Relaxed structures from a DFT study of these cases:
- an N vacancy with added O near the interface of Si3N4 on Si(001)
- an N vacancy near the interface of Si3N4 on Si(001)

They can include metastable forms and reference structures, such as a clean host or a free molecule. Learned potentials proposed many of the starting structures, and made any amorphous part.

A periodic cell (H18N71OSi163, charge -1), relaxed in r2SCAN:
253
Lattice="11.5491 0 0 0 11.5491 0 0.5542 0.4135 28.1478" pbc="T T T"
N 6.849 3.525 0.021
Si 6.564 8.945 0.031
N 11.394 5.02 0.069
N 6.567 10.633 0.124
H 0.08 5.994 0.219
N 4.028 3.934 0.451
N 4.161 0.23 0.567
Si 9.714 0.452 0.79
Si 9.922 4.55 0.967
Si 9.716 8.457 0.969
Si 2.469 3.463 1.128
Si 5.629 3.799 1.203
Si 2.554 11.525 1.23
Si 2.82 7.732 1.322
Si 5.651 11.415 1.402
Si 5.215 7.839 1.542
Si 9.971 2.367 2.209
Si 2.126 5.671 2.333
Si 9.772 6.383 2.369
Si 5.885 5.811 2.499
Si 9.631 10.203 2.477
Si 5.994 1.922 2.568
Si 2.172 9.645 2.572
Si 2.271 1.814 2.695
Si 5.721 9.684 2.925
Si 8.039 2.171 3.716
Si 0.19 6.066 3.693
Si 0.208 2.158 3.78
Si 7.876 6.055 3.764
Si 0.105 9.893 3.759
Si 3.969 5.782 3.881
Si 4.15 1.942 4.048
Si 7.829 9.856 3.95
Si 3.848 9.745 4.217
Si 0.197 4.12 5.101
Si 7.939 4.088 5.111
Si 0.179 7.937 5.135
Si 0.177 0.235 5.186
Si 7.903 0.281 5.219
Si 7.862 7.893 5.236
Si 4.058 3.94 5.297
Si 3.96 7.711 5.315
Si 4.015 0.136 5.488
Si 9.844 4.074 6.506
Si 9.823 7.875 6.546
Si 9.823 0.198 6.591
Si 2.076 4.048 6.56
Si 6.032 4.048 6.557
Si 2.034 7.861 6.611
Si 5.943 7.853 6.597
Si 2.024 0.219 6.684
Si 6.024 0.204 6.679
Si 9.833 2.17 7.908
Si 9.836 5.964 7.926
Si 9.827 9.789 7.94
Si 2.056 2.171 7.982
Si 5.995 2.166 7.977
Si 2.074 5.949 7.96
Si 5.987 5.95 7.959
Si 2.085 9.785 7.97
Si 5.99 9.775 7.969
Si 4.027 2.176 9.291
Si 7.934 2.174 9.308
Si 11.705 2.173 9.346
Si 4.031 5.978 9.29
Si 7.916 5.969 9.303
Si 11.731 5.953 9.336
Si 0.186 9.77 9.347
Si 4.038 9.799 9.301
Si 7.91 9.768 9.327
Si 4.04 0.209 10.593
Si 7.923 0.211 10.596
Si 11.74 0.201 10.626
Si 4.025 4.089 10.684
Si 7.911 4.09 10.708
Si 11.74 4.083 10.742
Si 7.918 7.848 10.718
Si 11.751 7.844 10.741
Si 4.044 7.876 10.698
Si 5.981 0.249 11.91
Si 2.129 0.236 11.958
Si 5.95 4.1 12.04
Si 9.826 11.703 11.97
Si 2.137 4.105 12.098
Si 9.823 4.1 12.093
Si 9.828 7.826 12.112
Si 2.141 7.868 12.116
Si 5.974 7.861 12.07
Si 5.924 2.141 13.318
Si 9.833 2.09 13.274
Si 2.105 9.89 13.332
Si 6.05 9.893 13.254
Si 2.173 2.132 13.362
Si 9.838 9.8 13.371
Si 5.935 5.954 13.522
Si 2.171 5.968 13.591
Si 9.836 5.955 13.589
Si 4.114 10.034 14.518
Si 7.891 2.013 14.55
Si 11.751 2.063 14.607
Si 7.909 9.792 14.702
Si 11.749 9.854 14.742
Si 4.066 2.22 14.789
Si 7.842 5.869 14.91
Si 11.795 5.98 14.984
Si 4.09 6.001 15.061
Si 4.152 8.274 15.965
Si 7.956 11.752 16.009
Si 11.667 0.249 16.082
Si 4.071 0.257 16.064
Si 7.902 3.755 16.066
Si 11.75 3.849 16.094
Si 7.797 7.89 16.131
Si 0.328 8.037 16.248
Si 4.085 3.944 16.484
H 9.611 9.785 17.171
Si 9.825 3.174 17.282
Si 9.764 8.293 17.297
Si 2.074 0.31 17.352
Si 2.401 8.762 17.409
Si 6.063 11.715 17.368
Si 9.792 0.717 17.458
Si 5.937 8.553 17.463
Si 6.198 3.252 17.633
Si 1.979 3.461 17.6
O 2.207 1.857 18.024
N 6.1 10.152 18.174
N 2.13 10.334 18.265
N 6.268 1.578 18.439
N 2.801 7.457 18.509
N 5.673 7.392 18.731
N 9.778 4.044 18.84
H 6.41 6.698 18.822
H 11.625 7.168 18.829
H 6.845 10.105 18.887
N 6.657 4.347 18.954
N 1.37 4.416 18.977
N 4.026 5.121 19.434
Si 4.192 6.856 19.395
Si 1.37 7.387 19.499
N 11.059 9.826 19.501
Si 9.776 8.637 19.609
Si 9.851 11.103 19.593
Si 8.232 4.064 19.683
Si 11.318 4.136 19.719
Si 1.171 10.261 19.773
N 8.62 9.922 20.062
Si 11.84 1.022 20.218
Si 6.404 1.688 20.205
Si 5.367 4.305 20.186
Si 2.471 4.927 20.252
N 1.657 8.79 20.475
N 7.808 2.619 20.626
N 11.802 2.709 20.554
N 5.098 2.707 20.701
N 1.745 6.376 20.778
N 10.286 0.5 20.928
H 3.951 10.255 20.905
N 9.284 7.687 21
N 1.48 11.48 21.005
N 8.399 5.028 21.109
H 6.069 8.634 21.076
H 9.675 1.257 21.221
N 10.985 4.993 21.235
N 4.152 7.194 21.174
N 5.985 0.546 21.489
Si 2.57 7.787 21.491
H 6.507 5.801 21.605
Si 8.306 9.137 21.593
N 5.77 5.109 21.666
Si 9.636 6.096 21.683
N 3.064 4.384 21.799
N 6.579 9.168 21.78
N 3.973 10.395 21.917
Si 11.211 3.403 21.99
Si 8.258 3.583 22.018
Si 4.88 1.779 22.147
Si 4.268 5.723 22.195
Si 5.687 10.557 22.292
Si 2.629 11.461 22.298
N 3.179 1.564 22.379
N 9.737 2.797 22.438
H 11.57 8.762 22.456
Si 2.499 3.092 22.809
H 10.997 11.519 22.811
N 11.304 7.971 23.032
N 2.405 8.107 23.094
N 0.807 2.994 23.164
N 8.943 9.501 23.226
N 9.324 6.372 23.429
N 7.938 3.796 23.741
N 5.441 2.021 23.809
Si 9.817 8.06 23.819
N 10.894 11.479 23.832
N 8.214 0.926 23.866
Si 9.067 2.412 23.94
N 4.213 5.946 23.906
Si 1.106 7.432 23.902
N 2.134 10.84 23.898
N 1.363 5.788 24.048
N 6.043 10.813 24.005
H 4.441 7.911 24.242
Si 9.227 11.054 24.165
Si 2.672 9.236 24.336
Si 6.58 0.868 24.441
N 3.065 3.522 24.356
H 0.583 5.264 24.428
Si 8.391 5.311 24.482
Si 2.817 5.197 24.722
N 4.301 8.799 24.715
Si 11.974 2.729 24.803
Si 0.792 11.519 24.795
N 7.045 6.296 24.883
Si 4.454 2.786 25.047
Si 5.494 5.632 25.002
N 10.268 2.497 25.082
N 1.402 8.404 25.325
Si 5.554 9.759 25.287
N 1.27 1.481 25.537
N 10.099 8.378 25.552
N 5.227 4.13 25.773
N 11.951 4.082 25.86
N 8.805 10.821 25.852
N 9.115 4.872 26.02
N 6.575 1.002 26.188
Si 10.32 3.72 26.244
N 11.887 10.692 26.169
N 3.916 1.724 26.302
N 6.984 8.829 26.287
Si 11.666 9.012 26.263
Si 8.824 9.211 26.347
Si 6.766 7.065 26.44
N 2.807 5.334 26.466
N 4.758 10.569 26.532
N 5.192 6.507 26.561
Si 2.295 1.712 26.927
Si 5.033 0.632 26.99
H 4.03 10.038 26.989
Si 8.006 11.928 27.021
Si 1.41 4.57 27.128
Si 4.433 5.054 27.051
H 10.31 3.269 27.636
Si 8.578 5.074 27.679
N 7.784 6.573 27.691
Si 12.003 11.056 27.836
N 9.04 1.324 27.889
N 2.047 3.181 27.924
H 2.994 8.333 28.039
N 11.613 9.22 28.041
N 2.039 11.881 27.995
H 7.739 2.97 28.11
H 8.383 7.304 28.067
N 8.846 8.989 28.061

A periodic cell (H18N71OSi163, charge -1), relaxed in r2SCAN:
253
Lattice="11.5491 0 0 0 11.5491 0 0.5542 0.4135 28.1478" pbc="T T T"
N 6.847 3.513 0.019
N 11.393 5.006 0.044
Si 6.564 8.932 0.035
N 6.572 10.622 0.135
H 0.074 5.983 0.183
N 4.025 3.932 0.45
N 4.164 0.232 0.575
Si 9.718 0.45 0.79
Si 9.928 4.535 0.952
Si 9.718 8.452 0.975
Si 2.462 3.462 1.119
Si 5.628 3.796 1.2
Si 2.554 11.529 1.234
Si 2.814 7.735 1.323
Si 5.653 11.411 1.409
Si 5.209 7.835 1.542
Si 9.975 2.367 2.207
Si 2.121 5.674 2.332
Si 9.776 6.372 2.359
Si 5.883 5.809 2.498
Si 9.632 10.203 2.477
Si 5.993 1.923 2.569
Si 2.167 9.65 2.574
Si 2.265 1.822 2.694
Si 5.718 9.68 2.929
Si 8.04 2.182 3.712
Si 0.187 6.071 3.697
Si 0.205 2.169 3.785
Si 7.876 6.061 3.758
Si 0.103 9.901 3.765
Si 3.964 5.789 3.879
Si 7.828 9.866 3.948
Si 4.145 1.955 4.043
Si 3.842 9.753 4.218
Si 0.192 4.132 5.112
Si 7.937 4.099 5.109
Si 0.173 7.944 5.142
Si 0.172 0.248 5.188
Si 7.9 0.295 5.212
Si 7.862 7.904 5.23
Si 4.052 3.951 5.297
Si 3.955 7.721 5.316
Si 4.006 0.149 5.481
Si 9.834 4.091 6.516
Si 9.816 0.215 6.589
Si 2.075 4.065 6.569
Si 6.028 4.063 6.553
Si 2.031 7.875 6.618
Si 5.942 7.874 6.59
Si 9.814 7.89 6.554
Si 2.02 0.239 6.683
Si 6.017 0.225 6.664
Si 9.822 2.183 7.913
Si 5.984 5.969 7.947
Si 9.819 5.982 7.94
Si 9.815 9.813 7.942
Si 2.054 2.188 7.99
Si 5.986 2.179 7.969
Si 2.075 5.966 7.974
Si 2.079 9.809 7.971
Si 5.985 9.805 7.956
Si 4.029 2.198 9.299
Si 7.916 2.184 9.308
Si 11.698 2.193 9.347
Si 4.045 6.008 9.294
Si 7.89 5.99 9.316
Si 11.721 5.976 9.34
Si 4.039 9.837 9.293
Si 7.893 9.806 9.327
Si 11.725 9.8 9.344
Si 4.04 0.235 10.609
Si 7.904 0.238 10.622
Si 11.73 0.226 10.633
Si 4.048 4.116 10.684
Si 7.884 4.093 10.707
Si 11.729 4.103 10.743
Si 4.051 7.922 10.688
Si 7.876 7.891 10.711
Si 11.737 7.877 10.734
Si 9.818 0.19 11.986
Si 2.122 0.266 11.964
Si 5.966 0.275 11.958
Si 2.15 4.148 12.067
Si 5.952 4.1 12.086
Si 9.794 4.108 12.076
Si 2.146 7.915 12.085
Si 5.952 7.931 12.103
Si 9.789 7.868 12.073
Si 9.836 2.124 13.303
Si 2.198 2.188 13.333
Si 2.099 9.914 13.333
Si 5.91 2.139 13.405
Si 9.811 9.821 13.361
Si 6.015 9.953 13.352
Si 2.172 6.019 13.539
Si 5.927 6 13.512
Si 9.77 5.992 13.515
Si 7.909 2.034 14.618
Si 11.803 2.167 14.581
Si 4.051 10.092 14.613
Si 11.727 9.859 14.707
Si 11.737 6.048 14.828
Si 7.931 9.865 14.761
Si 4.005 2.213 14.867
Si 7.823 5.964 14.912
Si 4.083 6.007 15.025
Si 11.747 0.296 15.943
Si 4.158 8.239 15.948
Si 7.833 3.852 16.043
Si 11.716 4.025 16.006
Si 8.015 0.245 16.141
Si 3.944 0.286 16.237
Si 7.83 7.97 16.194
Si 11.82 7.987 16.173
Si 4.025 3.991 16.503
Si 9.797 3.396 17.183
H 9.771 9.905 17.247
Si 2.332 8.465 17.322
Si 9.994 1.002 17.358
Si 9.806 8.406 17.378
Si 6.032 11.723 17.393
Si 5.914 8.555 17.476
Si 1.883 11.579 17.534
Si 6.154 3.279 17.638
Si 1.846 3.822 17.634
N 1.926 9.943 18.148
N 6.049 10.155 18.209
O 1.786 2.328 18.318
N 6.24 1.599 18.433
N 2.774 7.301 18.528
N 5.652 7.354 18.705
N 9.74 4.149 18.799
H 6.425 6.713 18.85
H 6.77 10.114 18.941
N 10.556 0.763 18.986
N 6.616 4.361 18.962
N 1.241 4.776 18.997
H 11.638 7.366 18.979
Si 0.868 1.3 19.417
Si 4.197 6.791 19.393
N 3.984 5.07 19.478
Si 1.417 7.367 19.61
Si 8.204 4.081 19.658
Si 11.271 4.224 19.703
Si 9.817 8.734 19.714
Si 1.276 10.141 19.777
N 11.14 9.826 19.925
Si 6.412 1.673 20.195
Si 5.342 4.261 20.205
N 8.709 10.06 20.237
Si 10.074 11.173 20.169
Si 2.414 4.968 20.321
N 11.843 2.703 20.376
N 1.879 8.792 20.527
N 7.811 2.609 20.568
N 5.091 2.663 20.697
N 1.576 11.606 20.69
N 1.757 6.41 20.938
H 3.981 10.183 20.874
N 9.241 7.686 21.012
N 8.399 4.996 21.113
N 4.227 7.141 21.188
N 10.963 4.929 21.267
H 6 8.481 21.266
N 6.013 0.531 21.495
H 10.143 11.86 21.46
H 6.543 5.687 21.64
Si 2.685 7.775 21.562
N 5.778 5.025 21.695
Si 9.623 6.07 21.695
Si 8.282 9.122 21.654
N 3.063 4.356 21.814
N 6.558 9.152 21.795
Si 11.23 3.241 21.875
N 3.964 10.393 21.873
Si 8.323 3.505 21.968
Si 4.897 1.755 22.149
Si 4.294 5.667 22.21
Si 2.603 11.483 22.159
Si 5.674 10.551 22.289
N 3.195 1.546 22.36
N 9.764 2.63 22.356
H 11.572 8.752 22.451
Si 2.505 3.059 22.801
H 11.03 11.434 22.847
N 11.319 7.963 23.037
N 0.814 2.918 23.099
N 2.456 8.086 23.144
N 8.934 9.468 23.274
N 9.335 6.356 23.438
N 8.023 3.752 23.689
N 5.446 2.014 23.811
Si 9.835 8.035 23.838
N 2.081 10.833 23.784
N 8.217 0.889 23.883
Si 9.113 2.35 23.891
N 4.219 5.919 23.911
Si 1.127 7.426 23.907
N 10.881 11.447 23.853
N 1.371 5.78 24.041
N 6.028 10.812 24.008
Si 9.215 11.023 24.195
H 0.572 5.242 24.343
H 4.416 7.906 24.294
Si 2.671 9.262 24.33
Si 6.582 0.859 24.449
N 3.052 3.495 24.356
Si 8.41 5.266 24.466
Si 2.815 5.177 24.716
N 4.296 8.811 24.738
Si 11.999 2.712 24.759
Si 0.801 11.51 24.779
N 7.058 6.247 24.875
N 10.299 2.468 25.043
Si 4.449 2.768 25.046
Si 5.501 5.604 25.001
N 1.408 8.413 25.325
Si 5.561 9.757 25.297
N 1.288 1.467 25.516
N 10.114 8.361 25.569
N 5.224 4.106 25.775
N 11.967 4.061 25.825
N 8.816 10.803 25.881
N 9.12 4.822 26.008
N 6.58 0.991 26.196
Si 10.339 3.68 26.216
N 11.92 10.687 26.165
N 3.919 1.707 26.302
N 6.991 8.808 26.285
Si 11.675 9.011 26.268
Si 6.781 7.04 26.426
Si 8.832 9.187 26.362
N 2.811 5.325 26.458
N 5.204 6.489 26.553
N 4.773 10.561 26.552
Si 2.297 1.702 26.919
Si 5.038 0.627 27
Si 4.434 5.043 27.047
H 4.043 10.026 27.003
Si 8.009 11.918 27.033
Si 1.409 4.555 27.104
H 10.352 3.239 27.612
Si 8.587 5.044 27.663
N 7.805 6.55 27.671
Si 12.009 11.056 27.834
N 9.04 1.324 27.894
N 2.047 3.174 27.911
H 2.991 8.337 28.039
N 11.61 9.227 28.042
N 2.042 11.88 27.997
H 7.731 2.956 28.114
H 8.389 7.281 28.066
N 8.844 8.97 28.074

A periodic cell (H18N71OSi163, charge +1), relaxed in HSE06:
253
Lattice="11.5491 0 0 0 11.5491 0 0.5542 0.4135 28.1478" pbc="T T T"
N 6.862 3.518 0.039
Si 6.556 8.93 0.042
N 11.409 4.989 0.103
N 6.548 10.618 0.126
H 0.089 5.964 0.248
N 4.04 3.929 0.475
N 4.154 0.206 0.579
Si 9.706 0.438 0.809
Si 9.926 4.531 0.982
Si 9.71 8.454 0.978
Si 2.484 3.45 1.148
Si 5.641 3.791 1.22
Si 2.547 11.509 1.243
Si 2.813 7.719 1.348
Si 5.64 11.398 1.417
Si 5.206 7.824 1.56
Si 9.96 2.354 2.22
Si 2.121 5.655 2.347
Si 9.766 6.374 2.372
Si 5.882 5.799 2.515
Si 9.623 10.195 2.489
Si 5.985 1.907 2.579
Si 2.162 9.634 2.588
Si 2.262 1.799 2.708
Si 5.71 9.67 2.938
Si 8.028 2.161 3.725
Si 0.179 6.054 3.701
Si 0.194 2.15 3.788
Si 7.87 6.05 3.773
Si 0.093 9.885 3.77
Si 3.959 5.773 3.888
Si 7.817 9.85 3.959
Si 4.139 1.934 4.057
Si 3.834 9.74 4.228
Si 0.17 4.113 5.11
Si 7.919 4.081 5.116
Si 0.157 7.928 5.141
Si 0.154 0.229 5.191
Si 7.884 0.277 5.224
Si 7.844 7.888 5.241
Si 4.035 3.932 5.302
Si 3.94 7.702 5.318
Si 3.993 0.131 5.495
Si 9.815 4.069 6.517
Si 9.799 0.193 6.595
Si 2.05 4.042 6.561
Si 6.008 4.042 6.557
Si 5.92 7.849 6.597
Si 2.01 7.857 6.611
Si 9.798 7.87 6.553
Si 1.999 0.216 6.684
Si 6.001 0.201 6.678
Si 9.796 2.162 7.913
Si 9.794 5.962 7.936
Si 9.792 9.787 7.943
Si 2.022 2.167 7.983
Si 5.962 2.159 7.975
Si 2.039 5.945 7.957
Si 5.953 5.943 7.954
Si 2.052 9.783 7.967
Si 5.957 9.775 7.963
Si 3.992 2.171 9.288
Si 7.892 2.165 9.31
Si 11.669 2.168 9.344
Si 3.995 5.977 9.28
Si 7.867 5.967 9.311
Si 11.694 5.953 9.333
Si 4.005 9.799 9.293
Si 7.868 9.775 9.326
Si 11.7 9.77 9.342
Si 4 0.206 10.591
Si 7.871 0.21 10.608
Si 11.697 0.197 10.623
Si 3.985 4.088 10.669
Si 7.86 4.077 10.706
Si 11.694 4.08 10.733
Si 11.705 7.846 10.732
Si 3.999 7.875 10.684
Si 7.844 7.86 10.713
Si 5.926 0.249 11.928
Si 2.086 0.227 11.951
Si 5.896 4.098 12.037
Si 9.783 11.699 11.969
Si 2.094 4.106 12.076
Si 9.774 4.089 12.08
Si 9.761 7.831 12.074
Si 2.1 7.877 12.098
Si 5.901 7.886 12.083
Si 2.135 2.135 13.337
Si 5.858 2.147 13.329
Si 9.794 2.085 13.276
Si 2.05 9.888 13.333
Si 5.942 9.912 13.301
Si 9.762 9.784 13.35
Si 5.895 5.959 13.505
Si 9.742 5.964 13.537
Si 2.119 5.971 13.556
Si 7.838 2.028 14.533
Si 11.735 2.04 14.595
Si 4.003 10.088 14.602
Si 7.838 9.765 14.689
Si 11.676 9.801 14.703
Si 3.985 2.217 14.808
Si 7.789 5.881 14.914
Si 11.703 6.016 14.887
Si 4.041 6.032 15.015
Si 7.825 11.74 15.945
Si 11.603 3.897 15.995
Si 4.104 8.263 15.973
Si 11.592 11.738 16.02
Si 7.857 3.761 16.06
Si 3.943 0.33 16.202
Si 7.748 7.894 16.155
Si 11.806 7.995 16.23
Si 4.114 3.974 16.454
H 9.606 9.814 17.155
Si 9.664 0.679 17.318
Si 9.772 3.152 17.284
Si 9.723 8.319 17.313
Si 1.885 4.076 17.398
Si 2.327 8.601 17.4
Si 5.995 11.717 17.398
Si 5.88 8.545 17.475
Si 1.881 11.667 17.459
Si 6.197 3.23 17.661
N 6.055 10.147 18.184
N 2.077 10.137 18.272
N 6.263 1.573 18.458
N 2.729 7.346 18.543
O 1.364 1.206 18.642
N 5.609 7.373 18.729
H 6.371 6.714 18.85
N 9.793 3.988 18.861
N 1.332 4.545 18.934
H 11.567 7.149 18.917
H 6.791 10.109 18.898
N 6.651 4.332 18.961
N 4.01 5.06 19.441
Si 4.157 6.799 19.416
N 11.117 9.874 19.469
Si 9.9 11.126 19.457
Si 1.337 7.284 19.572
Si 9.814 8.687 19.623
Si 8.224 4.055 19.687
Si 11.31 4.198 19.738
Si 1.234 10.095 19.829
N 8.722 10.026 20.118
Si 0.688 1.228 20.172
Si 6.416 1.68 20.23
Si 5.371 4.275 20.207
Si 2.486 4.862 20.304
N 10.588 0.787 20.394
N 7.826 2.611 20.621
N 0.517 2.873 20.605
N 1.629 8.674 20.565
H 9.982 1.549 20.678
N 5.105 2.682 20.719
N 1.74 6.286 20.849
H 4.009 10.236 20.903
N 1.566 11.448 20.905
N 9.308 7.731 20.993
N 8.407 5.032 21.095
H 6.133 8.647 21.055
N 10.961 5.02 21.244
N 4.146 7.132 21.187
N 6.001 0.539 21.505
H 6.533 5.768 21.604
Si 2.575 7.684 21.56
Si 8.355 9.18 21.616
N 5.791 5.085 21.666
Si 9.614 6.127 21.694
N 3.112 4.331 21.825
N 6.632 9.193 21.754
N 4.007 10.37 21.913
Si 11.271 3.455 22.026
Si 8.315 3.573 22.003
Si 4.895 1.759 22.173
Si 4.297 5.675 22.226
Si 5.718 10.55 22.31
Si 2.668 11.425 22.288
N 3.183 1.534 22.375
N 9.801 2.755 22.37
H 11.609 8.734 22.522
H 11.039 11.509 22.82
Si 2.525 3.065 22.852
N 11.318 7.928 23.06
N 2.419 8.053 23.141
N 0.837 3.005 23.197
N 8.984 9.511 23.234
N 9.301 6.388 23.423
N 8.016 3.78 23.707
N 5.452 2.003 23.824
Si 9.829 8.057 23.842
N 10.903 11.492 23.828
N 8.237 0.918 23.863
Si 9.125 2.384 23.902
N 4.231 5.913 23.923
N 2.115 10.807 23.852
Si 1.112 7.398 23.959
N 6.071 10.795 24.014
N 1.375 5.756 24.1
Si 9.239 11.052 24.192
H 4.444 7.899 24.265
N 3.088 3.493 24.387
Si 2.675 9.216 24.354
Si 6.602 0.854 24.456
H 0.622 5.242 24.547
Si 8.405 5.296 24.489
N 4.311 8.799 24.712
Si 12.004 2.723 24.834
Si 2.841 5.17 24.757
Si 0.806 11.514 24.797
N 7.053 6.264 24.895
Si 5.504 5.609 25.03
N 10.299 2.498 25.061
Si 4.476 2.76 25.082
N 1.403 8.406 25.346
Si 5.573 9.744 25.302
N 1.303 1.464 25.536
N 10.1 8.379 25.561
N 5.236 4.111 25.797
N 11.962 4.063 25.895
N 8.806 10.812 25.861
N 9.126 4.857 26.017
N 6.582 0.985 26.194
N 11.89 10.694 26.166
N 3.932 1.696 26.319
Si 10.323 3.699 26.253
N 6.987 8.813 26.288
Si 11.661 9.019 26.278
Si 8.82 9.203 26.363
N 2.821 5.315 26.493
Si 6.778 7.047 26.45
N 4.764 10.55 26.535
N 5.203 6.488 26.569
Si 2.314 1.692 26.948
Si 5.046 0.604 27.011
H 4.055 10.008 27.007
Si 8.004 11.914 27.041
Si 4.445 5.037 27.078
Si 1.425 4.546 27.163
H 10.279 3.221 27.635
Si 8.589 5.06 27.685
N 7.801 6.562 27.695
Si 11.996 11.057 27.843
N 9.037 1.304 27.904
N 2.073 3.159 27.939
N 11.597 9.232 28.041
N 2.033 11.867 28.006
H 7.749 2.963 28.132
H 8.39 7.295 28.076
H 2.991 8.323 28.066
N 8.838 8.981 28.07
